Relaxed structures from a DFT study of a Si dangling bond (backed by one Ge, one O and one Si) near the interface of HfO2/SiO2 on Si0.75Ge0.25(001) strained to Si

They can include metastable forms and reference structures, such as a clean host or a free molecule. Learned potentials proposed many of the starting structures, and made any amorphous part.

A reaction's end (Ge22H6Hf33NO130Si100, net moment 1 μB), relaxed in r2SCAN:
292
Lattice="10.8885 0 0 0 10.8885 0 1.0626 -0.3853 38.1647" pbc="T T T"
O 2.84 2.768 0.073
O 8.31 8.137 0.123
Si 4.046 3.865 0.229
Si 9.474 9.274 0.208
Si 1.593 1.752 0.332
Si 1.997 7.062 0.303
Si 4.067 9.392 0.287
Si 7.204 6.984 0.408
Si 7.5 1.805 0.496
Si 9.139 3.575 0.492
Ge 2.824 0.06 1.548
Si 0.241 8.142 1.507
Si 8.511 0.054 1.642
Si 5.673 2.777 1.615
Si 3.068 5.509 1.644
Ge 5.586 8.183 1.635
Ge 8.3 5.394 1.74
Ge 0.065 2.757 1.768
Si 4.29 1.379 2.945
Ge 1.555 4.213 3.002
Si 9.805 6.794 2.969
Si 1.517 9.526 2.977
Ge 7.017 9.616 2.976
Si 6.912 4.095 3.141
Si 4.333 6.809 3.116
Si 9.764 1.296 3.18
Si 5.61 0.045 4.378
Ge 2.928 2.739 4.365
Si 8.343 2.716 4.432
Si 0.2 5.51 4.438
Si 2.91 8.204 4.375
Ge 8.399 8.163 4.356
Si 0.254 -0.042 4.476
Si 5.647 5.475 4.521
Si 1.584 1.371 5.811
Si 6.972 1.371 5.759
Si 4.254 4.109 5.793
Si 9.732 4.101 5.784
Si 7.037 6.833 5.831
Si 1.564 6.855 5.758
Si 9.738 9.523 5.783
Si 4.283 9.553 5.774
Ge 8.351 0.007 7.142
Ge 5.607 2.719 7.149
Si 2.964 0.046 7.17
Si 0.205 2.738 7.163
Ge 2.902 5.488 7.167
Si 8.407 5.476 7.174
Ge 11.065 8.146 7.171
Si 5.653 8.2 7.171
Si 9.731 1.376 8.528
Ge 6.994 4.124 8.541
Ge 1.567 9.564 8.539
Si 4.291 1.373 8.594
Si 1.539 4.111 8.554
Si 4.312 6.826 8.551
Si 9.718 6.802 8.605
Si 7.003 9.541 8.568
Si 5.684 0.03 9.939
Si 11.03 -0.002 9.892
Si 2.95 2.803 9.899
Si 5.63 5.474 9.939
Si 11.089 5.452 9.949
Si 8.359 8.191 9.943
Ge 8.347 2.701 9.951
Ge 2.961 8.182 9.961
Si 1.557 1.38 11.104
Si 9.692 4.119 11.281
Si 1.553 6.81 11.326
Si 6.977 6.836 11.284
Si 4.37 9.566 11.302
Si 9.686 9.563 11.347
Si 6.993 1.341 11.405
Si 4.321 4.118 11.358
Ge 2.958 0.122 12.501
Ge 11.028 2.614 12.485
Si 2.987 5.545 12.678
Ge 8.316 5.47 12.674
Ge 5.677 8.196 12.744
Si 11.092 8.204 12.661
Si 8.332 -0.025 12.794
Si 5.659 2.739 12.764
Ge 1.578 4.008 13.78
Si 1.637 9.618 13.866
Si 9.699 6.893 14.041
Si 4.277 1.345 14.079
Si 9.762 1.32 14.059
Si 6.984 4.109 14.168
Si 4.228 6.926 14.186
Ge 7.03 9.525 14.349
Si 10.871 5.171 14.995
Si 2.622 2.499 15.216
Si 0.53 0.189 15.283
Si 8.728 2.986 15.299
Si 3.262 8.811 15.322
Si 5.822 5.753 15.437
Si 5.047 10.433 15.378
Si 8.223 7.831 15.623
O 1.543 1.392 15.755
O 9.864 4.127 15.783
H 2.069 6.113 15.778
O 7.036 6.749 15.905
N 1.174 5.947 16.246
O 2.998 3.339 16.572
O 8.217 2.217 16.657
H 0.903 6.824 16.686
O 11.165 10.266 16.707
H 5.302 -0.037 16.789
O 2.442 8.643 16.8
O 5.097 5.381 16.866
H 1.346 5.282 17.008
O 8.874 8.046 17.133
Si 1.257 9.379 17.658
Si 2.613 3.331 18.138
O 6.494 3.542 18.056
Si 7.874 2.702 18.155
O 10.073 5.892 18.155
O 1.094 3.993 18.275
Si 5.327 4.636 18.27
O 11.218 8.206 18.309
Si 9.763 7.482 18.363
O 2.676 1.851 18.733
O 9.238 3.452 18.678
O 3.848 4.167 18.798
Si 10.496 4.474 18.853
O 1.924 10.233 18.858
O 7.466 1.478 19.106
O 5.941 5.568 19.447
Si 2.051 0.726 19.699
O 9.013 7.717 19.801
O 0.559 1.275 20.06
O 6.663 10.061 20.14
Si 7.528 0.538 20.407
O 10.725 4.738 20.412
O 9.123 0.245 20.606
O 2.919 0.549 21.041
Si 6.381 5.182 20.962
Si 10.381 1.024 21.226
O 7.826 4.523 21.232
Si 9.196 7.98 21.398
Hf 5.993 8.793 21.473
O 5.279 4.15 21.594
O 6.383 6.654 21.666
O 10.369 8.943 21.743
O 7.064 1.209 21.794
O 3.245 5.745 21.822
Hf 9.699 4.448 22.017
O 4.142 8.218 22.034
O 10.023 2.408 22.065
O 9.316 6.571 22.249
O 7.854 8.566 22.215
O 2.85 3.126 22.322
O 1.544 7.684 22.312
Si 3.883 4.353 22.352
O 11.035 0.269 22.504
Si 3.009 7.173 22.53
O 5.386 10.268 22.734
Hf 3.143 1.022 22.955
O 11.286 4.803 23.312
Hf 0.69 9.221 23.29
O 2.579 9.941 23.45
Hf 7.573 6.632 23.5
Hf 6.574 0.842 23.689
O 4.898 1.948 23.741
O 1.584 1.803 23.894
O 3.833 4.589 24.008
O 6.465 5 23.977
Hf 10.43 1.524 24.132
O 8.854 4.852 24.11
O 8.404 1.971 24.162
O 3.344 7.196 24.204
O 5.874 7.608 24.2
Hf 1.84 3.817 24.339
Hf 4.433 9.185 24.289
O 11.458 7.815 24.822
Hf 10.424 6.022 24.9
O 10.632 10.585 24.898
O 8.725 7.442 24.951
O 6.215 10.141 25.048
Hf 5.033 5.911 25.144
O 3.708 0.326 25.211
Hf 7.493 3.594 25.175
O 10.995 3.061 25.422
O 1.375 5.469 25.63
O 6.576 1.662 25.701
Hf 4.536 2.185 25.883
O 2.712 2.997 26.06
O 5.58 3.999 26.085
Hf 2.153 7.305 26.174
O 3.711 8.762 26.189
O 6.695 6.258 26.48
O 3.755 6.012 26.667
O 8.595 9.757 26.682
O 9.784 5.982 26.771
Hf 6.81 -0.258 26.917
Hf 8.292 7.575 26.948
O 1.449 0.761 27.006
O 1.276 9.105 27.029
Hf 10.514 10.404 26.956
O 7.99 3.745 27.063
Hf 3.012 10.46 27.067
O 9.916 1.438 27.189
Hf 0.934 2.7 27.324
O 4.687 0.872 27.507
O 6.487 8.803 27.714
Hf 6.505 4.904 28.053
O 1.943 6.892 28.231
O 9.968 7.935 28.179
O 7.26 1.121 28.346
O 10.383 3.9 28.359
Hf 8.871 2.481 28.538
O 2.237 3.777 28.478
O 4.902 3.653 28.607
Hf 3.375 5.457 28.656
O 8.017 6.163 28.706
Hf 9.949 5.84 28.916
O 5.221 6.374 29.005
O 2.765 9.711 29.026
O 10.614 10.321 29.034
Hf 0.829 8.498 29.141
Hf 5.594 1.868 29.366
O 0.918 1.854 29.501
Hf 5.759 8.316 29.55
O 7.296 3.458 29.56
O 5.406 10.474 29.817
O 3.723 1.496 30.048
O 11.064 6.922 30.271
O 9.273 1.868 30.43
Hf 2.35 2.956 30.362
O 2.9 5.097 30.539
O 7.376 8.192 30.524
Hf 10.894 0.477 30.747
Hf 3.603 10.351 30.68
O 9.532 4.657 30.889
O 4.395 8.458 31.043
O 0.91 9.348 31.047
O 5.843 2.495 31.393
Hf 7.923 3.233 31.556
O 1.94 0.846 31.755
O 1.045 3.675 31.809
Si 10.567 4.492 32.112
Si 7.703 8.39 32.095
O 3.493 3.365 32.228
O 7.063 4.918 32.224
Hf 11.157 7.857 32.308
O 9.873 0.082 32.434
O 2.385 7.199 32.416
O 9.164 7.827 32.356
O 7.456 9.938 32.466
Hf 2.506 5.171 32.622
Si 4.825 2.588 32.672
O 7.795 1.69 32.779
O 11.226 5.8 32.779
O 6.49 7.577 32.907
O 3.201 9.824 32.853
O 4.255 1.1 33.031
Si 8.399 0.232 33.08
Si 2.74 0.464 33.146
O 4.713 5.93 33.093
Hf 4.044 7.938 33.122
O 9.74 3.575 33.205
Si 6.364 5.924 33.243
O 5.433 3.307 34.002
O 11.185 8.714 34.091
O 1.914 0.77 34.461
O 2.43 5.178 34.58
O 8.251 0.051 34.701
O 7.175 5.826 34.655
Si 9.965 3.422 34.873
O 3.404 7.59 34.972
O 11.494 2.873 35.2
O 8.771 2.493 35.404
O 9.626 4.903 35.408
O 9.247 7.458 35.39
O 3.476 2.533 35.471
Si 5.103 2.786 35.533
Si 10.745 8.127 35.525
Si 1.944 1.952 35.584
Si 8.478 6.049 35.615
Si 2.426 6.429 35.605
Si 7.792 1.225 35.714
O 6.179 1.55 35.66
O 11.806 6.959 35.872
O 5.439 3.781 36.781
O 10.809 9.2 36.771
O 1.849 1.264 37.045
O 2.834 5.858 37.072
O 7.866 5.972 37.115
O 8.117 0.764 37.216
H 5.782 9.58 37.244
H 10.694 3.621 37.334
O 4.015 7.909 37.97

A reaction's end (Ge22H6Hf33NO130Si100, net moment 1 μB), relaxed in r2SCAN:
292
Lattice="10.8885 0 0 0 10.8885 0 1.0626 -0.3853 38.1647" pbc="T T T"
O 2.839 2.763 0.074
O 8.306 8.133 0.122
Si 4.043 3.861 0.221
Si 9.47 9.27 0.199
Si 1.59 1.747 0.323
Si 1.992 7.056 0.291
Si 4.064 9.386 0.271
Si 7.2 6.979 0.398
Si 7.497 1.8 0.484
Si 9.137 3.569 0.48
Ge 2.821 0.053 1.533
Si 0.237 8.135 1.494
Si 8.508 0.049 1.63
Si 5.671 2.771 1.603
Si 3.064 5.503 1.632
Ge 5.581 8.178 1.621
Ge 8.297 5.386 1.726
Ge 0.06 2.75 1.758
Si 4.287 1.371 2.928
Ge 1.551 4.208 2.986
Si 9.801 6.786 2.952
Si 1.513 9.518 2.961
Ge 7.012 9.61 2.959
Si 6.909 4.087 3.127
Si 4.329 6.802 3.101
Si 9.76 1.289 3.167
Ge 2.923 2.732 4.345
Ge 8.394 8.155 4.336
Si 5.605 0.037 4.361
Si 8.338 2.707 4.418
Si 0.194 5.501 4.421
Si 2.904 8.194 4.358
Si 5.641 5.467 4.504
Si 0.25 10.837 4.46
Si 6.967 1.361 5.742
Si 1.558 6.846 5.74
Si 1.58 1.364 5.788
Si 4.249 4.098 5.774
Si 9.728 4.09 5.764
Si 7.032 6.825 5.809
Si 4.278 9.542 5.753
Si 9.73 9.514 5.764
Si 2.957 0.036 7.145
Ge 8.344 -0.004 7.128
Si 0.2 2.725 7.145
Ge 5.6 2.706 7.133
Ge 2.895 5.474 7.147
Si 8.401 5.465 7.149
Ge 11.058 8.137 7.153
Si 5.649 8.19 7.15
Si 9.725 1.365 8.513
Si 1.535 4.094 8.533
Ge 6.993 4.111 8.517
Si 4.305 6.816 8.524
Ge 1.558 9.563 8.515
Si 4.282 1.352 8.572
Si 9.708 6.79 8.58
Si 6.996 9.528 8.554
Si 5.673 0.008 9.934
Si 11.026 -0.011 9.889
Ge 8.341 2.69 9.936
Si 2.938 2.775 9.881
Si 11.077 5.435 9.925
Si 5.627 5.463 9.912
Ge 2.948 8.175 9.928
Si 8.353 8.177 9.931
Si 1.544 1.373 11.113
Si 4.313 4.1 11.312
Si 9.689 4.1 11.269
Si 1.544 6.803 11.282
Si 6.963 6.825 11.268
Si 4.343 9.543 11.294
Si 9.692 9.534 11.34
Si 6.986 1.329 11.389
Ge 2.941 0.101 12.517
Ge 11.032 2.622 12.519
Si 2.968 5.521 12.615
Si 5.651 2.729 12.749
Ge 8.321 5.478 12.668
Si 11.097 8.173 12.668
Si 8.317 -0.048 12.789
Ge 5.657 8.155 12.757
Ge 1.556 4.052 13.802
Si 1.638 9.58 13.888
Si 9.727 6.849 14.048
Si 4.276 1.339 14.076
Si 9.748 1.3 14.061
Si 7.003 4.09 14.136
Si 4.101 6.774 14.344
Ge 7.012 9.501 14.354
Si 2.616 2.518 15.215
Si 10.947 5.225 15.155
Si 0.532 0.173 15.3
Si 8.735 2.982 15.316
H 3.425 5.786 15.293
Si 3.254 8.78 15.378
Si 5.042 10.422 15.399
Si 5.913 5.741 15.46
Si 8.28 7.842 15.63
O 1.549 1.385 15.724
O 9.857 4.11 15.766
O 7.139 6.717 15.907
N 1.122 6.043 16.192
H 2.02 5.636 16.404
O 3.009 3.328 16.573
O 8.182 2.228 16.658
O 11.173 10.272 16.728
H 5.295 -0.03 16.803
O 5.217 5.371 16.891
H 0.868 6.709 16.899
O 2.491 8.727 16.869
O 8.909 8.097 17.135
Si 1.261 9.398 17.704
Si 2.588 3.369 18.136
O 6.47 3.489 18.137
Si 7.88 2.695 18.176
O 10.005 5.918 18.206
O 1.07 3.961 18.3
Si 5.339 4.626 18.304
Si 9.765 7.512 18.39
O 11.221 8.235 18.366
O 2.696 1.884 18.739
O 9.235 3.463 18.673
O 3.83 4.216 18.782
Si 10.499 4.493 18.839
O 1.906 10.272 18.898
O 7.52 1.438 19.101
O 5.954 5.566 19.472
Si 2.059 0.775 19.711
O 8.996 7.774 19.817
O 0.57 1.328 20.079
O 6.686 10.054 20.155
Si 7.554 0.528 20.421
O 10.718 4.747 20.41
O 9.148 0.243 20.645
Si 6.387 5.181 20.987
O 2.932 0.585 21.051
Si 10.402 1.043 21.244
O 7.828 4.521 21.264
Si 9.191 8.001 21.417
Hf 5.999 8.793 21.485
O 5.278 4.152 21.61
O 6.387 6.657 21.685
O 7.073 1.214 21.797
O 3.249 5.755 21.835
O 10.363 8.959 21.779
Hf 9.713 4.465 22.016
O 10.031 2.419 22.094
O 4.147 8.227 22.053
O 7.852 8.574 22.246
O 2.841 3.143 22.341
O 9.316 6.583 22.254
O 1.547 7.697 22.323
Si 3.882 4.362 22.365
O 11.074 0.288 22.513
Si 3.011 7.183 22.542
O 5.393 10.275 22.741
Hf 3.141 1.035 22.965
O 11.293 4.821 23.325
Hf 0.697 9.235 23.305
Hf 7.58 6.636 23.512
O 2.59 9.952 23.462
Hf 6.577 0.851 23.691
O 4.899 1.957 23.747
O 1.591 1.816 23.922
O 3.837 4.597 24.023
O 6.467 5.005 23.988
Hf 10.435 1.538 24.139
O 8.858 4.865 24.127
O 8.406 1.977 24.174
O 3.345 7.204 24.217
O 5.878 7.614 24.214
Hf 4.44 9.194 24.295
Hf 1.843 3.83 24.35
O 11.464 7.825 24.836
Hf 10.429 6.032 24.911
O 10.632 10.593 24.902
O 8.732 7.452 24.962
O 6.222 10.149 25.051
O 3.716 0.336 25.226
Hf 7.499 3.602 25.181
Hf 5.037 5.92 25.153
O 10.993 3.076 25.432
O 1.378 5.478 25.647
O 6.576 1.669 25.709
Hf 4.54 2.196 25.888
O 2.716 3.01 26.074
O 5.586 4.008 26.099
Hf 2.158 7.315 26.181
O 3.716 8.772 26.198
O 6.699 6.266 26.489
O 3.76 6.02 26.677
O 8.599 9.763 26.691
O 9.785 5.988 26.783
Hf 6.816 -0.25 26.918
O 1.45 0.77 27.011
Hf 8.294 7.582 26.956
O 1.279 9.115 27.037
Hf 10.518 10.412 26.958
O 7.994 3.751 27.072
Hf 3.016 10.471 27.072
O 9.918 1.445 27.192
Hf 0.935 2.709 27.327
O 4.689 0.885 27.518
O 6.488 8.811 27.718
Hf 6.506 4.909 28.057
O 1.948 6.902 28.241
O 9.97 7.94 28.189
O 7.263 1.125 28.353
O 10.385 3.905 28.369
Hf 8.872 2.486 28.54
O 2.234 3.787 28.487
O 4.899 3.662 28.617
Hf 3.377 5.464 28.66
O 8.017 6.166 28.716
Hf 9.949 5.845 28.92
O 5.222 6.38 29.013
O 2.765 9.718 29.033
O 10.615 10.328 29.038
Hf 0.83 8.504 29.144
Hf 5.594 1.873 29.365
O 0.919 1.859 29.507
Hf 5.759 8.321 29.549
O 7.294 3.459 29.565
O 5.407 10.478 29.823
O 3.724 1.5 30.056
O 11.066 6.926 30.278
O 9.273 1.873 30.436
Hf 2.351 2.959 30.363
O 2.903 5.102 30.545
O 7.376 8.195 30.524
Hf 10.894 0.481 30.748
Hf 3.606 10.356 30.684
O 9.528 4.66 30.895
O 4.396 8.461 31.048
O 0.908 9.352 31.051
O 5.842 2.496 31.397
Hf 7.921 3.233 31.555
O 1.94 0.847 31.759
O 1.044 3.678 31.81
Si 10.565 4.494 32.114
Si 7.701 8.392 32.095
O 3.49 3.366 32.233
O 7.061 4.919 32.223
Hf 11.153 7.857 32.303
O 9.871 0.083 32.436
O 2.381 7.201 32.418
O 9.161 7.83 32.362
O 7.451 9.94 32.464
Hf 2.502 5.173 32.618
Si 4.823 2.589 32.671
O 7.793 1.693 32.786
O 11.222 5.801 32.785
O 6.487 7.58 32.908
O 3.202 9.825 32.859
O 4.255 1.103 33.038
Si 8.396 0.233 33.077
Si 2.74 0.464 33.148
O 4.711 5.931 33.094
Hf 4.042 7.939 33.119
O 9.739 3.573 33.208
Si 6.361 5.926 33.239
O 5.432 3.309 34.002
O 11.186 8.713 34.09
O 1.912 0.769 34.462
O 2.426 5.174 34.579
O 8.248 0.047 34.7
O 7.172 5.825 34.651
Si 9.962 3.42 34.871
O 3.403 7.588 34.974
O 11.492 2.873 35.203
O 8.771 2.491 35.41
O 9.624 4.9 35.41
O 9.246 7.456 35.391
O 3.473 2.532 35.475
Si 5.101 2.785 35.528
Si 10.744 8.125 35.519
Si 1.941 1.953 35.58
Si 8.475 6.047 35.608
Si 2.424 6.426 35.598
Si 7.789 1.223 35.708
O 6.176 1.549 35.661
O 11.806 6.959 35.877
O 5.436 3.78 36.778
O 10.804 9.2 36.767
O 1.845 1.262 37.041
O 2.831 5.849 37.066
O 7.86 5.969 37.108
O 8.111 0.755 37.21
H 5.779 9.573 37.229
H 10.698 3.619 37.327
O 4.011 7.904 37.962

A reaction's end (Ge22H6Hf33NO130Si100, net moment 1 μB), relaxed in r2SCAN:
292
Lattice="10.8885 0 0 0 10.8885 0 1.0626 -0.3853 38.1647" pbc="T T T"
O 2.844 2.77 0.073
O 8.314 8.137 0.123
Si 4.05 3.867 0.228
Si 9.477 9.275 0.208
Si 1.596 1.753 0.332
Si 2 7.064 0.303
Si 4.071 9.395 0.287
Si 7.207 6.985 0.408
Si 7.503 1.807 0.496
Si 9.143 3.577 0.493
Ge 2.829 0.063 1.548
Si 0.245 8.145 1.508
Si 8.516 0.056 1.642
Si 5.678 2.78 1.615
Si 3.073 5.511 1.644
Ge 5.59 8.186 1.635
Ge 8.305 5.396 1.741
Ge 0.07 2.759 1.769
Si 4.295 1.381 2.946
Ge 1.56 4.215 3.001
Si 9.81 6.796 2.97
Si 1.522 9.528 2.978
Ge 7.022 9.618 2.976
Si 6.917 4.097 3.142
Si 4.339 6.811 3.116
Si 9.769 1.298 3.18
Si 5.616 0.047 4.378
Ge 2.933 2.743 4.365
Si 8.349 2.719 4.433
Si 0.206 5.512 4.438
Si 2.916 8.206 4.375
Ge 8.405 8.166 4.357
Si 0.261 -0.039 4.477
Si 5.653 5.478 4.521
Si 1.59 1.373 5.812
Si 6.979 1.373 5.76
Si 4.26 4.112 5.794
Si 9.74 4.102 5.785
Si 7.044 6.836 5.832
Si 1.571 6.856 5.758
Si 9.744 9.526 5.783
Si 4.29 9.555 5.775
Ge 8.359 0.01 7.144
Ge 5.613 2.722 7.148
Si 2.971 0.049 7.17
Si 0.213 2.74 7.166
Ge 2.911 5.492 7.17
Si 8.415 5.478 7.174
Ge 11.072 8.147 7.17
Si 5.661 8.203 7.173
Si 9.739 1.378 8.533
Ge 7.001 4.126 8.539
Ge 1.575 9.564 8.537
Si 4.298 1.376 8.594
Si 1.547 4.114 8.555
Si 4.322 6.83 8.556
Si 9.727 6.803 8.604
Si 7.012 9.544 8.571
Si 5.693 0.034 9.939
Si 11.04 -0.005 9.894
Si 2.96 2.806 9.9
Si 5.644 5.477 9.94
Si 8.369 8.192 9.944
Ge 8.352 2.705 9.951
Si 11.097 5.455 9.95
Ge 2.97 8.188 9.963
Si 1.568 1.379 11.102
Si 9.697 4.123 11.28
Si 1.562 6.815 11.326
Si 6.991 6.838 11.289
Si 4.382 9.571 11.305
Si 7.001 1.344 11.408
Si 4.335 4.12 11.357
Si 9.698 9.559 11.352
Ge 2.975 0.132 12.506
Ge 11.027 2.605 12.475
Ge 8.334 5.476 12.684
Si 3.002 5.551 12.673
Ge 5.686 8.196 12.743
Si 11.103 8.202 12.671
Si 8.34 -0.026 12.794
Si 5.671 2.744 12.77
Ge 1.587 4.005 13.748
Si 1.653 9.624 13.864
Si 9.769 1.318 14.06
Si 4.289 1.358 14.094
Si 9.721 6.888 14.066
Si 6.998 4.116 14.174
Si 4.239 6.931 14.185
Ge 7.039 9.522 14.347
Si 10.897 5.149 14.996
Si 2.617 2.512 15.211
Si 0.542 0.189 15.282
Si 8.738 2.983 15.304
Si 3.282 8.818 15.318
Si 5.829 5.759 15.441
Si 5.064 10.439 15.383
Si 8.231 7.833 15.631
O 1.552 1.395 15.754
O 9.889 4.11 15.789
H 1.584 6.801 15.881
O 7.045 6.75 15.916
N 1.223 5.914 16.236
H 2.029 5.298 16.367
O 2.944 3.393 16.562
O 8.214 2.221 16.66
O 11.176 10.26 16.7
H 5.322 -0.041 16.795
O 2.436 8.619 16.785
O 5.091 5.384 16.863
H 0.811 6.111 17.15
O 8.875 8.061 17.142
Si 1.264 9.37 17.653
O 6.456 3.52 18.048
Si 2.574 3.349 18.14
Si 7.852 2.707 18.154
O 10.096 5.915 18.162
O 1.056 3.97 18.297
Si 5.306 4.632 18.268
O 11.215 8.234 18.345
Si 9.766 7.506 18.375
O 2.675 1.859 18.709
O 9.197 3.488 18.678
O 3.817 4.185 18.79
O 1.957 10.235 18.832
Si 10.479 4.477 18.86
O 7.465 1.479 19.108
O 5.936 5.555 19.444
Si 2.061 0.727 19.677
O 9.002 7.719 19.808
O 0.562 1.257 20.044
O 6.663 10.059 20.139
Si 7.529 0.534 20.406
O 10.698 4.751 20.419
O 9.124 0.24 20.602
O 2.927 0.558 21.024
Si 6.371 5.177 20.963
Si 10.388 1.016 21.215
O 7.812 4.515 21.242
Si 9.185 7.977 21.406
Hf 5.986 8.791 21.47
O 5.266 4.146 21.592
O 6.373 6.651 21.663
O 7.066 1.204 21.794
O 3.235 5.744 21.821
O 10.355 8.942 21.755
Hf 9.684 4.44 22.024
O 4.136 8.216 22.031
O 10.026 2.402 22.054
O 7.842 8.562 22.221
O 2.837 3.127 22.318
O 9.306 6.567 22.255
O 1.538 7.685 22.31
Si 3.872 4.352 22.35
O 11.046 0.268 22.495
Si 3.002 7.173 22.529
O 5.381 10.266 22.732
Hf 3.137 1.021 22.942
O 11.276 4.798 23.315
Hf 0.686 9.221 23.291
O 2.577 9.942 23.443
Hf 7.563 6.629 23.502
Hf 6.569 0.84 23.686
O 4.89 1.943 23.736
O 1.583 1.8 23.895
O 3.824 4.586 24.007
O 6.456 4.996 23.977
Hf 10.428 1.523 24.123
O 8.845 4.851 24.114
O 8.401 1.972 24.158
O 3.336 7.196 24.203
O 5.865 7.605 24.201
Hf 1.832 3.814 24.34
Hf 4.427 9.186 24.289
O 11.452 7.815 24.822
Hf 10.417 6.022 24.899
O 10.626 10.585 24.894
O 8.717 7.441 24.951
O 6.212 10.138 25.046
Hf 5.025 5.908 25.145
O 3.705 0.32 25.213
Hf 7.486 3.592 25.176
O 10.99 3.054 25.421
O 1.367 5.467 25.63
O 6.57 1.66 25.696
Hf 4.529 2.181 25.878
O 2.706 2.996 26.06
O 5.572 3.995 26.086
Hf 2.146 7.302 26.175
O 3.705 8.759 26.189
O 6.688 6.255 26.479
O 3.747 6.009 26.667
O 8.591 9.756 26.681
O 9.778 5.981 26.77
Hf 6.806 -0.259 26.915
Hf 8.286 7.573 26.948
O 1.445 0.759 27.006
O 1.271 9.104 27.029
Hf 10.51 10.403 26.955
O 7.983 3.743 27.064
Hf 3.008 10.458 27.068
O 9.913 1.436 27.193
Hf 0.929 2.698 27.325
O 4.682 0.873 27.506
O 6.482 8.802 27.713
Hf 6.5 4.903 28.054
O 1.937 6.89 28.232
O 9.962 7.933 28.179
O 7.255 1.121 28.344
O 10.378 3.899 28.359
Hf 8.866 2.48 28.539
O 2.232 3.776 28.479
O 4.896 3.656 28.612
Hf 3.37 5.456 28.657
O 8.011 6.161 28.707
Hf 9.944 5.839 28.916
O 5.215 6.375 29.005
O 2.76 9.708 29.027
O 10.61 10.32 29.033
Hf 0.823 8.496 29.141
Hf 5.589 1.867 29.366
O 0.914 1.853 29.502
Hf 5.755 8.316 29.55
O 7.291 3.457 29.561
O 5.402 10.473 29.816
O 3.718 1.494 30.049
O 11.059 6.921 30.271
O 9.268 1.866 30.43
Hf 2.346 2.955 30.362
O 2.895 5.097 30.54
O 7.373 8.192 30.525
Hf 10.89 0.475 30.747
Hf 3.599 10.35 30.681
O 9.529 4.655 30.89
O 4.392 8.457 31.044
O 0.905 9.347 31.046
O 5.84 2.493 31.394
Hf 7.919 3.231 31.557
O 1.936 0.844 31.756
O 1.042 3.673 31.81
Si 10.564 4.49 32.112
Si 7.7 8.389 32.096
O 3.491 3.365 32.228
O 7.061 4.916 32.226
Hf 11.154 7.855 32.308
O 9.87 0.081 32.434
O 2.382 7.197 32.417
O 9.161 7.826 32.357
O 7.453 9.937 32.468
Hf 2.503 5.169 32.623
Si 4.822 2.586 32.672
O 7.793 1.689 32.781
O 11.223 5.799 32.779
O 6.487 7.576 32.908
O 3.197 9.823 32.853
O 4.252 1.099 33.031
Si 8.396 0.232 33.081
Si 2.737 0.462 33.147
O 4.711 5.929 33.095
Hf 4.042 7.937 33.122
O 9.737 3.574 33.206
Si 6.362 5.923 33.245
O 5.432 3.305 34.002
O 11.184 8.712 34.091
O 1.913 0.77 34.462
O 2.428 5.178 34.581
O 8.25 0.05 34.703
O 7.174 5.826 34.656
Si 9.964 3.421 34.873
O 3.402 7.59 34.973
O 11.494 2.873 35.201
O 8.771 2.493 35.406
O 9.625 4.902 35.408
O 9.246 7.458 35.391
O 3.475 2.533 35.472
Si 5.103 2.786 35.533
Si 10.744 8.127 35.525
Si 1.943 1.953 35.585
Si 8.477 6.049 35.616
Si 2.426 6.429 35.606
Si 7.792 1.225 35.716
O 6.179 1.55 35.661
O 11.806 6.959 35.874
O 5.441 3.782 36.78
O 10.81 9.201 36.771
O 1.851 1.265 37.046
O 2.836 5.86 37.073
O 7.867 5.973 37.117
O 8.118 0.765 37.218
H 5.784 9.583 37.244
H 10.699 3.624 37.335
O 4.019 7.911 37.97
